Relaxed structures from a DFT study of In on Ga's site at the threading screw (c-type) dislocation in GaN (P63mc)

They can include metastable forms and reference structures, such as a clean host or a free molecule. Learned potentials proposed many of the starting structures, and made any amorphous part.

The defect in the dipole's cell (Ga335InN336), relaxed in r2SCAN:
672
Lattice="17.5781 -19.2567 2.5678 20.6375 19.2567 -2.5087 0 0 10.3674" pbc="T T T"
N 15.38 13.298 -1.392
N 16.971 10.53 -1.34
N 23.314 10.564 -1.304
N 24.898 13.328 -1.292
N 20.141 10.552 -1.243
N 18.549 13.313 -1.189
N 21.724 13.324 -1.16
N 23.298 16.092 -0.989
Ga 13.749 8.695 -0.919
Ga 26.522 8.729 -0.889
N 20.126 16.084 -0.942
Ga 15.349 11.445 -0.803
Ga 15.344 5.947 -0.66
Ga 24.919 5.991 -0.678
Ga 16.943 8.698 -0.684
Ga 23.329 8.729 -0.668
Ga 24.927 11.476 -0.733
Ga 20.136 8.717 -0.598
Ga 18.538 11.459 -0.619
Ga 21.732 11.47 -0.597
Ga 16.939 14.212 -0.574
Ga 18.541 5.961 -0.509
Ga 21.731 5.979 -0.512
Ga 20.13 14.212 -0.457
Ga 23.324 14.221 -0.508
N 4.251 3.241 -0.251
Ga 16.952 3.211 -0.327
Ga 20.142 3.224 -0.277
Ga 23.322 3.245 -0.343
Ga 18.53 16.96 -0.235
Ga 21.712 16.966 -0.221
Ga 12.198 0.46 0.019
Ga 15.384 0.466 -0.009
Ga 18.567 0.47 0.005
Ga 21.736 0.483 0.015
Ga 24.877 0.516 -0.006
N 32.812 3.214 0.005
N 7.496 3.229 0.058
N 9.264 0.387 0.234
Ga 2.636 2.289 0.232
Ga 23.382 -2.263 0.385
Ga 5.829 2.286 0.353
Ga 34.469 2.276 0.388
N 28.266 -3.168 0.49
Ga 13.825 -2.284 0.481
N 9.052 5.947 0.502
N 31.229 5.965 0.474
Ga 26.569 -2.237 0.624
Ga 31.254 2.244 0.646
N 29.58 3.208 0.642
N 10.618 8.699 0.695
N 29.656 8.73 0.734
Ga 24.98 -5.018 0.785
N 8.949 -3.147 0.775
N 10.74 3.212 0.807
N 7.431 -5.926 0.918
Ga 12.243 -5.023 0.907
Ga 10.635 -2.244 0.937
Ga 9.051 2.383 0.872
Ga 7.393 5.03 0.872
Ga 32.871 5.019 0.851
N 28.065 5.964 0.928
N 12.221 5.942 0.97
N 13.792 8.694 1.037
Ga 10.65 -7.77 1.14
Ga 26.566 -7.784 1.082
Ga 8.984 7.775 1.149
N 26.486 8.731 1.066
N 15.394 11.434 1.148
Ga 28.155 -4.997 1.187
N 24.901 11.496 1.223
N 5.817 -3.165 1.315
N 31.395 -3.152 1.303
N 26.491 3.178 1.338
Ga 29.713 5.019 1.311
N 15.372 5.918 1.297
N 24.901 5.958 1.277
N 16.966 8.683 1.269
N 23.313 8.722 1.286
N 18.555 11.465 1.335
Ga 29.739 -7.792 1.443
Ga 9.064 -4.985 1.362
N 13.8 3.135 1.437
Ga 10.582 5.021 1.39
N 18.552 5.931 1.445
N 21.729 5.948 1.442
N 20.139 8.707 1.355
N 21.727 11.481 1.356
N 16.982 14.228 1.379
N 23.311 14.252 1.446
Ga 7.479 -7.771 1.497
N 34.533 -3.164 1.529
Ga 12.163 7.783 1.535
Ga 28.115 7.802 1.543
N 20.141 14.237 1.496
Ga 29.734 -2.189 1.591
N 16.971 3.164 1.63
N 23.33 3.185 1.614
Ga 13.757 10.533 1.644
Ga 31.335 -5.048 1.725
N 7.164 -0.372 1.663
N 28.246 0.363 1.726
N 20.152 3.178 1.679
Ga 26.524 10.565 1.714
N 18.556 16.998 1.718
N 21.719 17.003 1.733
Ga 5.878 -5.031 1.784
N 4.166 -0.391 1.806
Ga 28.124 2.301 1.841
Ga 26.528 5.059 1.813
Ga 15.347 7.779 1.837
Ga 24.93 7.812 1.846
Ga 15.384 13.246 1.838
Ga 7.399 -2.253 1.888
N 1.027 -0.408 1.856
N 32.887 -0.359 1.879
N 36.073 -0.407 1.926
N 15.413 0.393 1.947
Ga 13.751 5.025 1.867
Ga 16.954 10.521 1.89
Ga 23.335 10.56 1.926
Ga 24.931 13.318 1.936
N 12.251 0.288 1.974
N 18.587 0.417 1.96
N 21.773 0.425 1.972
N 24.974 0.416 1.958
Ga 18.546 7.788 1.995
Ga 21.738 7.805 2
Ga 20.141 10.546 1.987
Ga 18.546 13.287 2.042
N 29.538 -0.272 2.065
Ga 12.229 2.218 2.053
Ga 16.949 5.04 2.096
Ga 23.336 5.061 2.083
Ga 21.736 13.302 2.07
Ga 4.253 -2.28 2.189
Ga 32.931 -2.273 2.187
N 2.621 2.352 2.189
Ga 20.145 5.05 2.162
Ga 23.326 16.057 2.238
N 15.406 -16.019 2.307
N 18.615 -16.02 2.252
N 17.015 -2.337 2.277
N 20.207 -2.326 2.261
N 23.41 -2.321 2.343
Ga 8.806 0.342 2.308
Ga 15.38 2.286 2.316
Ga 24.937 2.316 2.282
N 5.806 2.379 2.302
N 34.449 2.354 2.347
Ga 20.134 16.043 2.284
N 13.836 -2.362 2.432
Ga 18.562 2.299 2.396
Ga 21.75 2.309 2.396
N 17.004 -13.285 2.503
N 20.214 -13.283 2.51
N 18.612 -5.071 2.484
N 21.811 -5.063 2.533
N 18.609 -10.547 2.605
N 17.01 -7.813 2.629
N 20.213 -7.806 2.616
N 15.418 -5.081 2.583
N 26.644 -2.339 2.6
Ga 2.604 0.463 2.591
Ga 5.719 0.473 2.584
N 31.233 2.43 2.635
N 13.79 -13.291 2.654
N 23.426 -13.29 2.691
N 15.403 -10.552 2.683
N 21.816 -10.546 2.683
N 25.009 -5.051 2.74
Ga 17.004 -0.454 2.699
Ga 20.181 -0.445 2.702
Ga 23.369 -0.431 2.732
Ga 34.492 0.454 2.693
Ga 37.661 0.456 2.67
Ga 31.367 0.551 2.691
Ga 17.02 -16.97 2.804
N 13.812 -7.816 2.794
N 23.413 -7.801 2.755
Ga 13.845 -0.46 2.751
Ga 26.574 -0.425 2.755
N 8.965 2.269 2.828
N 7.421 5.058 2.826
N 32.849 5.082 2.807
N 25.016 -10.552 2.916
N 12.199 -10.538 2.909
N 12.232 -5.092 2.859
N 10.68 -2.422 2.897
N 26.601 -7.8 3.037
Ga 18.614 -3.202 2.977
Ga 21.8 -3.19 3.014
Ga 4.204 3.212 2.976
Ga 15.421 -14.222 3.126
Ga 18.609 -14.219 3.06
Ga 21.794 -14.22 3.147
N 10.609 -7.772 3.097
N 28.202 -5.063 3.147
Ga 15.443 -3.211 3.066
Ga 10.718 -0.536 3.106
N 9.028 7.762 3.107
Ga 17.017 -11.469 3.237
Ga 20.202 -11.465 3.239
Ga 17.027 -5.962 3.203
Ga 20.207 -5.952 3.181
Ga 24.997 -3.167 3.188
Ga 32.876 3.202 3.227
Ga 15.43 -8.72 3.341
Ga 18.614 -8.712 3.256
Ga 21.796 -8.707 3.322
Ga 23.389 -5.943 3.311
N 9.011 -4.992 3.322
Ga 7.378 3.177 3.271
N 29.633 5.037 3.272
Ga 13.827 -11.47 3.387
Ga 23.384 -11.469 3.402
N 29.785 -7.804 3.399
Ga 13.853 -5.975 3.382
Ga 12.302 -3.241 3.363
N 10.627 4.968 3.352
Ga 24.973 -8.713 3.538
N 7.434 -7.755 3.454
N 29.916 -2.466 3.536
N 12.204 7.749 3.493
N 28.068 7.797 3.5
Ga 12.239 -8.706 3.569
Ga 26.556 -5.953 3.606
N 13.791 10.525 3.6
Ga 10.65 -11.468 3.68
Ga 10.655 -5.935 3.725
N 31.417 -5.098 3.665
N 5.846 -4.981 3.742
Ga 28.182 -3.237 3.722
Ga 8.978 5.921 3.725
Ga 31.29 5.947 3.699
N 26.489 10.565 3.67
N 7.431 -2.172 3.847
N 27.95 2.266 3.793
N 13.796 4.983 3.824
N 26.459 5.049 3.768
N 15.378 7.76 3.793
N 24.896 7.806 3.8
N 16.972 10.528 3.842
N 15.399 13.287 3.78
Ga 9.064 -8.696 3.9
Ga 28.148 -8.719 3.867
Ga 29.628 3.216 3.88
N 18.556 7.776 3.948
Ga 10.569 8.691 3.921
N 20.141 10.552 3.94
N 23.314 10.564 3.88
N 24.898 13.328 3.892
Ga 29.74 -5.978 4.037
Ga 9.081 -3.166 3.979
N 12.242 2.175 3.997
Ga 10.565 3.135 3.999
N 23.304 5.041 4.036
N 21.726 7.795 3.953
Ga 29.703 8.72 3.961
N 18.55 13.313 3.998
N 21.725 13.324 4.024
Ga 7.479 -5.931 4.145
N 32.996 -2.258 4.128
N 4.258 -2.233 4.144
N 16.967 5.01 4.05
N 20.14 5.026 4.114
Ga 29.73 -0.677 4.154
N 24.869 2.285 4.233
Ga 12.153 5.928 4.197
Ga 28.106 5.975 4.157
N 20.123 16.085 4.24
N 23.297 16.093 4.194
N 15.383 2.245 4.27
N 21.725 2.275 4.349
Ga 13.75 8.693 4.265
Ga 26.522 8.729 4.295
Ga 31.397 -3.301 4.411
N 18.558 2.264 4.35
Ga 15.351 11.444 4.382
Ga 5.899 -3.177 4.54
N 2.647 0.502 4.543
N 5.85 0.534 4.516
Ga 15.344 5.946 4.524
Ga 24.919 5.991 4.505
Ga 16.944 8.697 4.498
Ga 23.329 8.729 4.516
Ga 24.927 11.476 4.451
N 31.316 0.423 4.643
N 34.504 0.491 4.645
N 37.677 0.494 4.625
Ga 26.498 3.263 4.565
Ga 20.136 8.716 4.585
Ga 18.537 11.458 4.564
Ga 21.732 11.47 4.586
Ga 16.936 14.207 4.614
N 13.776 -0.51 4.708
N 16.976 -0.492 4.654
N 20.156 -0.483 4.656
N 23.31 -0.478 4.684
N 26.394 -0.477 4.714
Ga 13.742 3.197 4.659
Ga 18.541 5.961 4.674
Ga 21.731 5.979 4.671
Ga 20.131 14.213 4.726
Ga 23.324 14.221 4.675
N 17.009 -16.914 4.761
Ga 34.535 -3.229 4.751
Ga 23.32 3.245 4.841
N 18.597 -3.227 4.932
Ga 7.507 -0.405 4.901
Ga 27.994 0.529 4.919
N 4.25 3.24 4.933
Ga 16.952 3.211 4.856
Ga 20.141 3.224 4.906
N 18.606 -14.173 5.014
N 15.392 -3.233 5.022
N 21.8 -3.223 4.97
Ga 4.259 -0.45 5.04
Ga 18.528 16.959 4.952
Ga 21.711 16.965 4.962
N 15.407 -14.175 5.081
N 21.802 -14.167 5.1
N 20.211 -5.964 5.136
N 25.006 -3.219 5.148
Ga 1.06 -0.46 5.085
Ga 32.899 -0.489 5.082
N 10.465 -0.407 5.086
N 17.007 -11.44 5.19
N 20.209 -11.438 5.192
N 18.61 -8.703 5.209
N 17.005 -5.968 5.157
Ga 36.09 -0.471 5.153
Ga 12.197 0.461 5.203
Ga 15.383 0.466 5.175
Ga 18.565 0.47 5.188
Ga 21.734 0.484 5.199
Ga 24.873 0.518 5.177
N 7.495 3.226 5.242
N 32.81 3.213 5.189
N 13.804 -11.441 5.342
N 15.404 -8.705 5.295
N 21.814 -8.705 5.276
N 13.796 -5.964 5.339
N 23.416 -5.965 5.267
N 12.167 -3.207 5.326
N 23.41 -11.45 5.356
N 9.264 0.386 5.417
Ga 2.634 2.289 5.416
Ga 15.422 -16.054 5.534
Ga 18.605 -16.048 5.48
N 12.199 -8.702 5.525
N 25.013 -8.72 5.494
Ga 17.005 -2.285 5.506
Ga 20.191 -2.279 5.489
Ga 5.828 2.284 5.537
N 10.608 -11.462 5.637
N 26.613 -5.961 5.565
Ga 23.373 -2.263 5.566
Ga 34.462 2.266 5.57
Ga 17.014 -13.3 5.732
Ga 20.195 -13.295 5.739
N 10.591 -5.935 5.684
Ga 18.609 -5.035 5.714
N 28.223 -3.177 5.674
Ga 13.824 -2.284 5.664
N 9.049 5.942 5.685
N 31.229 5.965 5.658
Ga 18.608 -10.543 5.836
N 28.192 -8.736 5.824
Ga 20.203 -7.787 5.846
Ga 15.425 -5.039 5.813
Ga 21.795 -5.029 5.762
Ga 26.542 -2.236 5.802
Ga 31.253 2.24 5.831
N 29.581 3.209 5.827
Ga 13.833 -13.3 5.881
Ga 23.377 -13.303 5.917
Ga 15.424 -10.546 5.913
Ga 21.793 -10.543 5.912
N 9.021 -8.699 5.856
Ga 17.018 -7.791 5.86
N 10.612 8.687 5.877
N 29.656 8.73 5.918
Ga 13.832 -7.791 6.024
Ga 23.388 -7.787 5.984
N 29.774 -5.968 5.986
Ga 24.974 -5.019 5.967
N 8.949 -3.146 5.959
N 10.739 3.209 5.99
Ga 32.871 5.017 6.034
Ga 24.977 -10.557 6.143
Ga 12.238 -10.545 6.136
N 7.431 -5.926 6.102
Ga 12.243 -5.023 6.09
Ga 10.634 -2.244 6.12
Ga 9.05 2.382 6.055
Ga 7.391 5.027 6.056
N 28.065 5.965 6.112
N 12.22 5.938 6.154
N 13.791 8.684 6.22
Ga 10.65 -7.77 6.323
Ga 26.563 -7.788 6.263
Ga 8.979 7.768 6.333
N 26.486 8.732 6.25
N 15.403 11.405 6.334
Ga 28.14 -5.007 6.375
N 31.383 -3.171 6.354
N 24.901 11.496 6.406
Ga 9.064 -4.985 6.545
N 5.816 -3.165 6.499
N 26.487 3.183 6.521
Ga 29.713 5.02 6.495
N 15.372 5.914 6.481
N 24.9 5.959 6.46
N 16.969 8.673 6.452
N 20.139 8.706 6.539
N 23.313 8.722 6.47
N 18.555 11.463 6.518
N 21.727 11.48 6.54
Ga 29.732 -7.805 6.628
N 13.8 3.133 6.621
Ga 10.581 5.019 6.574
N 18.553 5.928 6.629
N 21.729 5.948 6.626
N 16.969 14.226 6.571
N 23.312 14.252 6.63
Ga 7.479 -7.771 6.68
N 34.534 -3.172 6.706
Ga 29.71 -2.191 6.673
Ga 12.161 7.778 6.718
Ga 28.115 7.803 6.727
N 20.14 14.236 6.679
Ga 31.326 -5.069 6.829
N 7.163 -0.372 6.846
N 16.971 3.163 6.813
N 23.329 3.185 6.797
Ga 13.754 10.522 6.825
N 28.242 0.38 6.896
N 20.152 3.177 6.862
Ga 26.524 10.566 6.898
N 18.581 16.999 6.904
N 21.727 17.004 6.915
Ga 5.878 -5.031 6.968
N 1.025 -0.408 7.04
N 4.165 -0.391 6.99
N 32.88 -0.354 7.047
Ga 28.12 2.309 7.023
Ga 26.526 5.062 6.998
Ga 15.347 7.775 7.021
Ga 24.93 7.813 7.03
Ga 15.377 13.214 7.019
Ga 7.399 -2.253 7.072
N 36.069 -0.409 7.112
N 15.412 0.393 7.131
N 18.586 0.417 7.144
N 24.972 0.418 7.141
Ga 13.751 5.023 7.05
Ga 16.961 10.509 7.075
Ga 23.335 10.56 7.109
Ga 24.931 13.317 7.12
N 29.549 -0.238 7.189
N 12.25 0.288 7.158
N 21.771 0.426 7.156
Ga 12.229 2.217 7.237
Ga 18.548 7.783 7.18
Ga 21.739 7.805 7.184
Ga 20.142 10.546 7.171
Ga 18.543 13.286 7.224
Ga 32.933 -2.271 7.325
Ga 16.95 5.038 7.28
Ga 20.146 5.049 7.346
Ga 23.336 5.062 7.267
Ga 21.736 13.301 7.253
N 18.613 -16.021 7.435
Ga 4.253 -2.28 7.372
N 20.202 -2.326 7.445
N 2.621 2.352 7.372
Ga 23.331 16.057 7.422
N 15.401 -16.025 7.491
N 17.014 -2.338 7.461
N 23.397 -2.321 7.525
Ga 8.806 0.342 7.492
Ga 15.38 2.286 7.5
Ga 24.936 2.318 7.467
N 5.805 2.379 7.486
N 34.448 2.35 7.529
Ga 20.148 16.041 7.47
N 13.836 -2.363 7.616
Ga 18.562 2.299 7.58
Ga 21.749 2.309 7.58
N 17.003 -13.288 7.686
N 20.213 -13.284 7.694
N 18.611 -5.072 7.668
N 21.807 -5.063 7.717
N 13.79 -13.292 7.838
N 18.608 -10.548 7.789
N 17.009 -7.813 7.813
N 20.211 -7.807 7.8
N 15.417 -5.081 7.767
N 26.605 -2.335 7.777
Ga 2.604 0.463 7.774
Ga 5.718 0.474 7.768
N 31.235 2.437 7.825
N 23.424 -13.292 7.874
N 15.402 -10.553 7.867
N 21.814 -10.547 7.867
N 23.409 -7.803 7.938
N 25 -5.052 7.924
Ga 13.845 -0.461 7.935
Ga 17.004 -0.454 7.883
Ga 20.18 -0.445 7.886
Ga 23.367 -0.43 7.914
Ga 26.573 -0.422 7.94
Ga 34.487 0.449 7.88
Ga 37.659 0.456 7.854
Ga 31.376 0.559 7.875
Ga 17.018 -16.972 7.987
N 13.812 -7.817 7.977
N 12.232 -5.092 8.043
N 8.964 2.269 8.011
N 7.421 5.058 8.01
N 32.85 5.084 7.99
N 25.013 -10.556 8.099
N 12.199 -10.539 8.092
N 10.68 -2.422 8.08
Ga 18.608 -14.22 8.244
N 26.593 -7.809 8.219
Ga 15.442 -3.211 8.249
Ga 18.612 -3.202 8.161
Ga 21.793 -3.19 8.198
Ga 4.204 3.213 8.16
Ga 15.418 -14.225 8.31
Ga 21.793 -14.221 8.33
N 10.609 -7.772 8.281
N 28.182 -5.076 8.332
Ga 10.717 -0.536 8.289
N 9.029 7.764 8.291
Ga 17.016 -11.471 8.42
Ga 20.201 -11.466 8.423
Ga 18.612 -8.713 8.44
Ga 17.026 -5.962 8.386
Ga 20.205 -5.953 8.365
Ga 24.976 -3.168 8.374
Ga 32.879 3.205 8.411
Ga 15.429 -8.721 8.525
Ga 21.794 -8.709 8.506
Ga 23.384 -5.945 8.494
N 9.011 -4.992 8.506
Ga 12.302 -3.242 8.547
Ga 7.378 3.178 8.455
N 10.627 4.968 8.535
N 29.633 5.038 8.455
Ga 13.827 -11.471 8.571
Ga 23.381 -11.471 8.586
N 7.434 -7.755 8.638
N 29.766 -7.841 8.583
Ga 13.852 -5.975 8.566
N 29.784 -2.444 8.577
Ga 24.967 -8.718 8.721
N 31.404 -5.255 8.744
N 12.203 7.749 8.677
N 28.068 7.798 8.684
Ga 12.239 -8.706 8.753
Ga 26.542 -5.964 8.791
N 13.791 10.525 8.782
Ga 10.651 -11.468 8.863
Ga 10.655 -5.935 8.909
N 5.847 -4.981 8.926
Ga 28.118 -3.239 8.877
Ga 8.978 5.922 8.91
Ga 31.29 5.947 8.883
N 26.489 10.565 8.854
N 7.432 -2.172 9.03
N 27.951 2.268 8.977
N 13.796 4.983 9.008
N 26.459 5.05 8.952
N 15.377 7.761 8.977
N 24.895 7.806 8.984
Ga 9.064 -8.696 9.083
Ga 28.133 -8.737 9.053
Ga 29.629 3.216 9.061
N 18.555 7.776 9.132
N 21.726 7.795 9.137
Ga 10.571 8.695 9.107
Ga 29.703 8.72 9.145
Ga 29.719 -6.017 9.208
Ga 9.081 -3.166 9.163
N 12.242 2.175 9.181
Ga 10.565 3.135 9.183
N 16.967 5.01 9.234
N 23.304 5.041 9.22
Ga 7.48 -5.931 9.329
N 4.261 -2.232 9.327
N 33.102 -2.182 9.272
Ga 29.691 -0.674 9.253
N 20.14 5.026 9.299
Ga 28.106 5.975 9.341
N 24.871 2.285 9.418
Ga 12.153 5.928 9.381
N 15.383 2.245 9.454
N 18.558 2.264 9.534
N 21.726 2.275 9.533
In 31.359 -3.333 9.581
Ga 5.901 -3.177 9.724
N 2.65 0.503 9.727
N 5.851 0.535 9.7
Ga 26.5 3.263 9.749
N 16.977 -0.492 9.837
N 20.158 -0.483 9.84
N 31.307 0.397 9.825
N 34.515 0.509 9.834
N 37.682 0.497 9.808
Ga 13.742 3.197 9.843
N 17.008 -16.915 9.944
Ga 34.559 -3.22 9.939
N 13.777 -0.51 9.891
N 23.314 -0.479 9.867
N 26.402 -0.476 9.902
N 18.6 -3.227 10.116
Ga 7.508 -0.404 10.085
Ga 28.004 0.526 10.113
N 18.605 -14.173 10.198
N 15.393 -3.233 10.206
N 21.806 -3.222 10.155
Ga 4.261 -0.449 10.224
N 15.407 -14.176 10.264
N 21.802 -14.167 10.284
N 17.006 -5.967 10.341
N 20.212 -5.964 10.32
N 25.021 -3.216 10.337
Ga 1.063 -0.459 10.268
Ga 32.916 -0.475 10.274
Ga 36.096 -0.468 10.335
N 10.465 -0.407 10.27
N 17.007 -11.44 10.374
N 20.209 -11.437 10.376
N 18.61 -8.703 10.393
N 13.805 -11.441 10.525
N 23.41 -11.45 10.54
N 15.405 -8.704 10.478
N 21.815 -8.704 10.46
N 13.796 -5.963 10.522
N 23.42 -5.963 10.452
N 12.167 -3.207 10.51
Ga 15.42 -16.055 10.717
Ga 18.604 -16.048 10.663
N 12.199 -8.701 10.709
N 25.015 -8.719 10.678
Ga 17.007 -2.285 10.69
Ga 20.194 -2.279 10.673
N 10.608 -11.462 10.82
N 26.621 -5.958 10.751
Ga 17.014 -13.3 10.915
Ga 20.195 -13.295 10.923
N 10.591 -5.935 10.868
Ga 18.61 -5.035 10.898
Ga 21.797 -5.029 10.946
Ga 18.608 -10.543 11.019
N 9.021 -8.699 11.04
N 28.195 -8.731 11.012
Ga 17.018 -7.791 11.043
Ga 20.204 -7.787 11.03
Ga 15.426 -5.039 10.997
Ga 13.834 -13.298 11.064
Ga 23.377 -13.303 11.101
Ga 15.424 -10.546 11.097
Ga 21.793 -10.543 11.096
Ga 13.833 -7.791 11.208
Ga 23.389 -7.786 11.168
N 29.798 -5.949 11.173
Ga 24.978 -10.555 11.328
Ga 12.238 -10.544 11.32
